Relaxed surfaces of TiBaSr2O5 (P4/mmm)

Miller indices refer to the conventional cell with roughly a = 3.9 Å, c = 9.1 Å. A slab's termination, or an adsorbate's site, needn't be the most stable one. Unless it was free, the lattice is the bulk crystal's, which may come from another functional.

A (110) slab (4 Ba, 20 O, 8 Sr and 4 Ti atoms), relaxed in r2SCAN:
36
Lattice="5.4963 0 0 0 9.1647 0 0 0 26.7926" pbc="T T F"
O 4.438 0 8.253
Ba 2.752 4.582 9.201
Ti 2.999 0 9.303
O 2.596 1.903 9.294
O 2.596 7.262 9.294
Sr 0.037 1.951 9.365
O 5.469 4.582 9.448
Sr 0.037 7.214 9.365
O 1.13 0 10.476
O 3.913 0 10.88
O 2.746 4.582 11.833
Ti 0.086 0 12.011
Sr 2.754 1.888 12.022
O 5.445 1.987 12.031
Ba 0.003 4.582 12.044
O 5.445 7.178 12.031
Sr 2.754 7.277 12.022
O 1.506 0 13.228
O 4.254 0 13.565
Ba 2.751 4.582 14.749
Ti 2.835 0 14.781
Sr 0.006 1.888 14.771
O 2.697 1.987 14.762
O 2.697 7.178 14.762
Sr 0.006 7.277 14.771
O 5.494 4.582 14.96
O 1.165 0 15.912
O 3.878 0 16.316
O 2.721 4.582 17.345
Sr 2.785 1.951 17.428
Sr 2.785 7.214 17.428
Ti 0.251 0 17.49
O 5.344 1.903 17.498
O 5.344 7.262 17.498
Ba 0.004 4.582 17.591
O 1.69 0 18.54

A (001) slab (2 Ba, 10 O, 4 Sr and 2 Ti atoms), relaxed in r2SCAN with the first 7 atoms held:
18
Lattice="3.8865 0 0 0 3.8865 0 0 0 31.5199" pbc="T T F"
Ba 0 0 14.455
O 1.943 1.943 14.455
O 0 0 17.065
Sr 1.943 1.943 17.172
Ti 0 0 19.038
O 1.943 0 19.038
O 0 1.943 19.038
O 0 0 7.907
Sr 1.943 1.943 8.082
Ti 0 0 9.851
O 1.943 0 9.871
O 0 1.943 9.871
O 0 0 11.848
Sr 1.943 1.943 11.759
Sr 1.943 1.943 20.884
O 0 0 21.032
O 1.943 1.943 23.357
Ba 0 0 23.571

A (211) slab (12 Ba, 60 O, 24 Sr and 12 Ti atoms), relaxed in r2SCAN:
108
Lattice="9.9548 0 0 -3.8854 16.2867 0 0 0 26.0459" pbc="T T F"
O 5.327 10.176 7.822
Ba 5.489 1.463 7.918
O 0.756 1.688 8.018
Sr 0.472 6.367 8.538
O 3.361 2.293 8.642
Sr 3.59 14.36 8.553
Ti 1.51 3.05 8.837
O 2.796 12 8.775
O 5.837 15.349 8.806
O 1.362 15.446 8.767
O 3.007 7.543 8.873
Ti 4.505 11.261 8.905
O 8.099 7.052 9.024
O -0.151 4.076 9.108
Sr 2.318 0.035 9.207
Sr 5.592 8.138 9.193
O 2.366 4.835 9.371
Ba 7.288 4.783 9.577
O 5.445 12.702 9.588
Ba 0.327 12.804 9.604
Sr 9.077 1.279 9.908
O 6.601 2.058 10.055
O 4.932 5.759 10.213
Ti 3.119 6.336 10.219
Sr 2.025 9.376 10.248
O -1.97 13.868 10.205
Ti 6.16 14.426 10.323
O 4.393 10.257 10.405
O 1.453 2.366 10.546
O -0.307 10.541 10.724
O 1.154 6.994 10.829
Sr 3.927 3.242 10.892
O 4.159 14.915 10.882
Sr 7.165 11.338 11.095
O -3.187 16.057 11.245
Ba -1.203 7.947 11.328
Ba 1.836 16 11.331
O 3.743 7.848 11.495
Sr 0.543 4.51 11.619
O 6.356 8.822 11.714
O 3.293 0.634 11.751
Sr 3.654 12.57 11.787
O 7.99 5.307 12.049
O 1.133 13.48 12.037
O 2.925 5.265 12.091
Ti 1.486 1.28 12.22
O 6.121 13.533 12.201
Ti 4.566 9.357 12.269
O -0.358 1.942 12.538
Sr 5.498 6.331 12.649
O 2.754 10.17 12.624
Sr -1.428 14.483 12.704
Ba 7.21 2.821 12.883
O 5.363 11.057 12.928
O 2.223 2.809 13.118
Ba 0.377 11.046 13.163
Sr 5.129 15.671 13.342
O 4.833 3.696 13.422
Sr 2.089 7.536 13.396
O -2.01 11.924 13.507
O 1.466 0.333 13.845
Ti 3.021 4.509 13.777
Ti 6.1 12.586 13.826
O 6.454 0.386 14.009
O -0.403 8.56 13.997
O 4.662 8.602 13.955
Sr 3.932 1.297 14.258
O 1.231 5.045 14.332
O 4.294 13.232 14.295
Sr 7.044 9.356 14.427
O 3.844 6.018 14.551
Ba -1.165 5.92 14.718
Ba 1.866 14.154 14.715
O -3.067 14.096 14.801
Sr 0.422 2.528 14.951
O 6.433 6.872 15.217
Sr 3.659 10.625 15.153
O -0.457 15.238 15.164
O 7.894 3.326 15.322
O 6.134 11.5 15.5
O 3.194 3.61 15.641
Ti -2.458 15.727 15.723
Sr 5.562 4.49 15.798
Ti 4.468 7.53 15.827
O 2.655 8.107 15.833
O 5.672 16.285 15.841
O 0.986 11.809 15.991
Sr -1.491 12.587 16.137
Ba 7.26 1.062 16.442
O 2.142 1.164 16.458
Ba 0.298 9.084 16.468
O 5.22 9.031 16.675
Sr 5.269 13.831 16.839
Sr 1.994 5.729 16.853
O -2.218 9.79 16.937
O -0.512 6.815 17.022
Ti 3.082 2.605 17.141
O 4.579 6.323 17.173
Ti 6.077 10.817 17.209
O -2.136 14.804 17.24
O 4.791 1.866 17.271
O 2.339 14.707 17.278
O 4.225 11.574 17.404
Sr 7.115 7.5 17.508
Sr 0.111 15.793 17.493
O 6.831 12.179 18.028
Ba 2.098 12.403 18.128
O 2.26 3.69 18.224

A (210) slab (6 Ba, 30 O, 12 Sr and 6 Ti atoms), relaxed in r2SCAN with the first 18 atoms held:
54
Lattice="8.6904 0 0 0 9.1647 0 0 0 25.3595" pbc="T T F"
O 3.476 0 11.376
Sr 7.821 1.866 11.376
O 7.821 4.582 11.376
Sr 7.821 7.299 11.376
Ti 1.738 0 12.245
O 6.083 0 12.245
O 1.738 1.973 12.245
Ba 1.738 4.582 12.245
O 1.738 7.192 12.245
O 0 0 13.114
Sr 4.345 1.866 13.114
O 4.345 4.582 13.114
Sr 4.345 7.299 13.114
O 2.607 0 13.983
Ti 6.952 0 13.983
O 6.952 1.973 13.983
Ba 6.952 4.582 13.983
O 6.952 7.192 13.983
O 1.667 0 7.969
Sr 6.131 2.098 8.21
O 6.26 4.582 8.213
Sr 6.131 7.067 8.21
O 4.412 0 8.717
Ti 0.141 0 8.816
O 8.5 1.944 8.766
Ba 0.094 4.582 8.755
O 8.5 7.221 8.766
O 6.897 0 9.507
Sr 2.615 1.796 9.619
Sr 2.615 7.369 9.619
O 2.496 4.582 9.817
Ti 5.197 0 10.401
O 0.843 0 10.513
O 5.188 2.003 10.463
O 5.188 7.161 10.463
Ba 5.113 4.582 10.561
O 5.244 0 14.792
Sr 1.018 1.831 14.841
Sr 1.018 7.334 14.841
O 0.841 4.582 15.295
O 3.537 1.988 15.573
O 3.537 7.177 15.573
O 7.809 0 15.765
Ba 3.532 4.582 15.757
Ti 3.561 0 15.916
Sr 6.024 1.866 16.498
O 6.179 4.582 16.531
Sr 6.024 7.299 16.498
O 1.689 0 16.608
O 4.646 0 17.32
Ti 0.03 0 17.365
Ba 8.378 4.582 17.598
O 8.188 1.691 17.824
O 8.188 7.474 17.824

A (211) slab (6 Ba, 30 O, 12 Sr and 6 Ti atoms), relaxed in r2SCAN with the first 21 atoms held:
54
Lattice="8.6904 0 0 -3.4762 9.3281 0 0 0 25.6982" pbc="T T F"
Sr 4.345 2.643 10.968
O 0 0.81 11.315
Ba -1.738 5.474 11.315
Sr 0.869 8.305 11.663
O 6.952 2.91 11.802
O 2.607 0.972 12.169
Ti 6.952 0.972 12.169
O 0.869 5.636 12.169
O 3.476 8.361 12.537
Sr 0.869 2.967 12.675
O 5.214 1.133 13.023
Ba 3.476 5.798 13.023
Sr -2.607 8.628 13.371
O 3.476 3.234 13.509
Ti 3.476 1.295 13.877
O 7.821 1.295 13.877
O 6.083 5.959 13.877
O 0 8.685 14.244
Sr 6.083 3.291 14.383
O 1.738 1.457 14.731
Ba 0 6.121 14.731
O 6.835 0.1 7.942
Ba 5.4 4.638 7.921
Sr -0.862 7.772 8.548
O 5.423 2.37 8.641
O -1.041 5.221 8.718
O 0.87 0.2 8.825
Ti 5.359 0.397 8.832
O 1.472 7.783 9.142
Sr -0.778 2.149 9.188
O 3.467 0.616 9.536
Ba 1.637 5.213 9.62
Sr 4.385 8.08 9.947
O 4.332 5.389 10.058
O 1.605 2.699 10.218
Ti 1.76 0.774 10.323
O 6.086 0.566 10.504
O -1.656 7.988 10.848
Sr 2.726 8.901 14.957
O -0.132 3.573 15.262
O 2.712 6.162 15.38
O 4.33 1.66 15.629
Ti 0.079 1.535 15.758
Sr 2.532 3.63 15.926
O 5.302 8.957 15.866
O 6.931 1.636 16.625
Ba 5.112 6.463 16.563
Sr -0.904 9.144 16.855
O -1.119 6.402 17.045
Ti 5.213 1.96 17.206
O 1.001 2.113 17.218
O 5.205 3.814 17.246
Sr -0.887 4.043 17.546
O 4.356 0.841 18.229

A (311) slab (9 Ba, 45 O, 18 Sr and 9 Ti atoms), relaxed in r2SCAN with the first 36 atoms held:
81
Lattice="9.9548 0 0 4.552 11.4161 0 0 0 27.6342" pbc="T T F"
Sr 8.996 4.352 11.569
O 11.173 10.099 11.554
Ti 12.989 9.375 11.817
Sr 2.477 2.982 12.065
O 4.851 8.651 12.079
O 4.977 1.985 12.426
O 9.955 1.985 12.426
Ba 7.253 7.693 12.426
O 12.231 7.693 12.426
Sr 7.478 0.987 12.787
O 9.656 6.735 12.772
Ti 11.472 6.011 13.035
O 3.334 5.286 13.297
Sr 5.511 11.034 13.283
Ba 5.736 4.328 13.644
O 10.713 4.328 13.644
O 8.012 10.036 13.644
O 12.989 10.036 13.644
O 8.139 3.37 13.991
Sr 10.513 9.039 14.005
Ti 9.955 2.646 14.253
O 1.816 1.922 14.515
Sr 3.994 7.669 14.501
Ba 4.219 0.964 14.862
O 9.196 0.964 14.862
O 6.495 6.672 14.862
O 11.472 6.672 14.862
O 6.621 0.006 15.209
Sr 8.996 5.675 15.223
Ti 12.989 10.698 15.471
Sr 2.477 4.305 15.719
O 4.851 9.974 15.733
O 4.977 3.308 16.08
O 9.955 3.308 16.08
Ba 7.253 9.016 16.08
O 12.231 9.016 16.08
O 12.933 9.321 7.435
Ti 3.253 7.858 8.33
O 12.09 6.342 8.536
O 5.002 7.459 8.686
Ba 7.393 6.405 8.797
Sr 12.026 11.015 9.141
O 5.445 0.613 9.171
O 9.665 5.47 9.43
Ti 11.48 4.765 9.484
Ba 5.626 2.874 9.805
Sr 5.636 9.597 9.824
O 3.27 4.125 9.858
O 10.739 3.002 9.988
O 12.846 8.57 10
O 7.924 8.495 10.064
O 8.196 1.865 10.316
Sr 10.447 7.674 10.434
Ti 9.99 1.448 10.673
O 1.669 0.449 10.841
Sr 4.072 6.255 10.912
O 13.767 10.956 11.022
Ba 8.753 11.057 11.007
O 6.561 5.362 11.128
O 11.498 5.411 11.222
Sr 7.606 2.326 16.42
O 9.641 8.135 16.445
Ti 11.428 7.337 16.73
Sr 0.743 1.104 17.021
O 3.353 6.625 17.025
Ba 5.761 5.666 17.169
O 10.702 5.701 17.206
O 12.959 11.231 17.312
O 3.886 0.154 17.409
O 8.138 4.832 17.476
Sr 10.619 10.282 17.497
Sr 4.036 8.902 17.929
O 2.003 3.382 18.125
Ti 9.761 3.986 18.119
O 6.384 7.86 18.217
Ba 4.14 2.267 18.378
O 9.141 2.366 18.438
O 11.447 8.024 18.57
Sr 8.821 6.958 18.653
Sr 12.107 5.663 19.177
O 9.931 5.027 19.647
